Relaxed structures: Pd2BiTe

A uniaxial stress strained Pd2BiTe along [1-100]. Positive strain is tensile. Indices refer to the conventional cell of the ordered crystal (P-6m2). The atoms and the rest of the lattice relaxed, so that the only stress is the imposed one.

Pd2BiTe (P-6m2), relaxed in PBEsol:
{"group": "P-6m2", "cell": {"a": 4.22, "c": 5.596}, "sites": [["Bi", "1c", "1/3", "2/3", 0], ["Pd", "2g", 0, 0, 0.2528], ["Te", "1f", "2/3", "1/3", 0.5]]}

Pd2BiTe (P-6m2), relaxed in HSE06:
{"group": "P-6m2", "cell": {"a": 4.227, "c": 5.66}, "sites": [["Bi", "1c", "1/3", "2/3", 0], ["Pd", "2g", 0, 0, 0.2523], ["Te", "1f", "2/3", "1/3", 0.5]]}

Pd2BiTe (P-6m2), relaxed in HISS:
{"group": "P-6m2", "cell": {"a": 4.215, "c": 5.661}, "sites": [["Bi", "1c", "1/3", "2/3", 0], ["Pd", "2g", 0, 0, 0.2519], ["Te", "1f", "2/3", "1/3", 0.5]]}

Pd2BiTe (P-6m2), -2.4% uniaxial strain along [1-100], relaxed in r2SCAN:
{"group": "Amm2", "cell": {"a": 5.716, "b": 4.308, "c": 7.179}, "sites": [["Bi", "2a", 0, 0, 0.3379], ["Pd", "4c", 0.2512, 0, 0], ["Te", "2b", 0.5, 0, 0.662]]}

Pd2BiTe (P-6m2), -2.4% uniaxial strain along [1-100], relaxed in PBEsol:
{"group": "Amm2", "cell": {"a": 5.625, "b": 4.283, "c": 7.134}, "sites": [["Bi", "2a", 0, 0, 0.3382], ["Pd", "4c", 0.253, 0, 0.9999], ["Te", "2b", 0.5, 0, 0.662]]}

Pd2BiTe (P-6m2), -2.4% uniaxial strain along [1-100], relaxed in HSE06:
{"group": "Amm2", "cell": {"a": 5.688, "b": 4.292, "c": 7.146}, "sites": [["Bi", "2a", 0, 0, 0.3384], ["Pd", "4c", 0.2526, 0, 0.0001], ["Te", "2b", 0.5, 0, 0.6615]]}

Pd2BiTe (P-6m2), -2.4% uniaxial strain along [1-100], relaxed in HISS:
{"group": "Amm2", "cell": {"a": 5.688, "b": 4.28, "c": 7.125}, "sites": [["Bi", "2a", 0, 0, 0.3383], ["Pd", "4c", 0.2522, 0, 0.0001], ["Te", "2b", 0.5, 0, 0.6615]]}

Pd2BiTe (P-6m2), -1.2% uniaxial strain along [1-100], relaxed in r2SCAN:
{"group": "Amm2", "cell": {"a": 5.701, "b": 4.278, "c": 7.268}, "sites": [["Bi", "2a", 0, 0, 0.3356], ["Pd", "4c", 0.2511, 0, 0], ["Te", "2b", 0.5, 0, 0.6644]]}

Pd2BiTe (P-6m2), -1.2% uniaxial strain along [1-100], relaxed in PBEsol:
{"group": "Amm2", "cell": {"a": 5.61, "b": 4.251, "c": 7.222}, "sites": [["Bi", "2a", 0, 0, 0.3357], ["Pd", "4c", 0.2529, 0, 0], ["Te", "2b", 0.5, 0, 0.6644]]}

Pd2BiTe (P-6m2), -1.2% uniaxial strain along [1-100], relaxed in HSE06:
{"group": "Amm2", "cell": {"a": 5.673, "b": 4.261, "c": 7.234}, "sites": [["Bi", "2a", 0, 0, 0.3359], ["Pd", "4c", 0.2524, 0, 0.0001], ["Te", "2b", 0.5, 0, 0.6639]]}

Pd2BiTe (P-6m2), -1.2% uniaxial strain along [1-100], relaxed in HISS:
{"group": "Amm2", "cell": {"a": 5.673, "b": 4.248, "c": 7.213}, "sites": [["Bi", "2a", 0, 0, 0.3358], ["Pd", "4c", 0.252, 0, 0.0001], ["Te", "2b", 0.5, 0, 0.664]]}

Pd2BiTe (P-6m2), +1.2% uniaxial strain along [1-100], relaxed in r2SCAN:
{"group": "Amm2", "cell": {"a": 5.674, "b": 4.216, "c": 7.444}, "sites": [["Bi", "2a", 0, 0, 0.6688], ["Pd", "4c", 0.251, 0, 0], ["Te", "2b", 0.5, 0, 0.3312]]}

Pd2BiTe (P-6m2), +1.2% uniaxial strain along [1-100], relaxed in PBEsol:
{"group": "Amm2", "cell": {"a": 5.583, "b": 4.188, "c": 7.397}, "sites": [["Bi", "2a", 0, 0, 0.6689], ["Pd", "4c", 0.2528, 0, 0], ["Te", "2b", 0.5, 0, 0.3311]]}

Pd2BiTe (P-6m2), +1.2% uniaxial strain along [1-100], relaxed in HSE06:
{"group": "Amm2", "cell": {"a": 5.651, "b": 4.191, "c": 7.409}, "sites": [["Bi", "2a", 0, 0, 0.6692], ["Pd", "4c", 0.2523, 0, 0.0001], ["Te", "2b", 0.5, 0, 0.3306]]}

Pd2BiTe (P-6m2), +1.2% uniaxial strain along [1-100], relaxed in HISS:
{"group": "Amm2", "cell": {"a": 5.652, "b": 4.178, "c": 7.388}, "sites": [["Bi", "2a", 0, 0, 0.6691], ["Pd", "4c", 0.252, 0, 0.0001], ["Te", "2b", 0.5, 0, 0.3306]]}

Pd2BiTe (P-6m2), +2.4% uniaxial strain along [1-100], relaxed in r2SCAN:
{"group": "Amm2", "cell": {"a": 5.662, "b": 4.185, "c": 7.533}, "sites": [["Bi", "2a", 0, 0, 0.6708], ["Pd", "4c", 0.251, 0, 0], ["Te", "2b", 0.5, 0, 0.3291]]}

Pd2BiTe (P-6m2), +2.4% uniaxial strain along [1-100], relaxed in PBEsol:
{"group": "Amm2", "cell": {"a": 5.572, "b": 4.156, "c": 7.485}, "sites": [["Bi", "2a", 0, 0, 0.6712], ["Pd", "4c", 0.2528, 0, 0.9999], ["Te", "2b", 0.5, 0, 0.329]]}

Pd2BiTe (P-6m2), +2.4% uniaxial strain along [1-100], relaxed in HSE06:
{"group": "Amm2", "cell": {"a": 5.643, "b": 4.156, "c": 7.497}, "sites": [["Bi", "2a", 0, 0, 0.6714], ["Pd", "4c", 0.2523, 0, 0.0003], ["Te", "2b", 0.5, 0, 0.3281]]}

Pd2BiTe (P-6m2), +2.4% uniaxial strain along [1-100], relaxed in HISS:
{"group": "Amm2", "cell": {"a": 5.646, "b": 4.142, "c": 7.476}, "sites": [["Bi", "2a", 0, 0, 0.6714], ["Pd", "4c", 0.252, 0, 0.0003], ["Te", "2b", 0.5, 0, 0.328]]}

Pd2BiTe (P-6m2), +2.4% uniaxial strain along [1-100], other dimensions held, relaxed in r2SCAN:
{"group": "Amm2", "cell": {"a": 5.687, "b": 4.247, "c": 7.533}, "sites": [["Bi", "2a", 0, 0, 0.669], ["Pd", "4c", 0.2507, 0, 0], ["Te", "2b", 0.5, 0, 0.331]]}

Pd2BiTe (P-6m2), +2.4% uniaxial strain along [1-100], other dimensions held, relaxed in PBEsol:
{"group": "Amm2", "cell": {"a": 5.596, "b": 4.22, "c": 7.485}, "sites": [["Bi", "2a", 0, 0, 0.6693], ["Pd", "4c", 0.2527, 0, 0.9999], ["Te", "2b", 0.5, 0, 0.3309]]}

Pd2BiTe (P-6m2), +2.4% uniaxial strain along [1-100], other dimensions held, relaxed in HSE06:
{"group": "Amm2", "cell": {"a": 5.66, "b": 4.227, "c": 7.497}, "sites": [["Bi", "2a", 0, 0, 0.6694], ["Pd", "4c", 0.2521, 0, 0.0002], ["Te", "2b", 0.5, 0, 0.3303]]}

Pd2BiTe (P-6m2), +2.4% uniaxial strain along [1-100], other dimensions held, relaxed in HISS:
{"group": "Amm2", "cell": {"a": 5.66, "b": 4.215, "c": 7.476}, "sites": [["Bi", "2a", 0, 0, 0.6692], ["Pd", "4c", 0.2518, 0, 0.0002], ["Te", "2b", 0.5, 0, 0.3305]]}
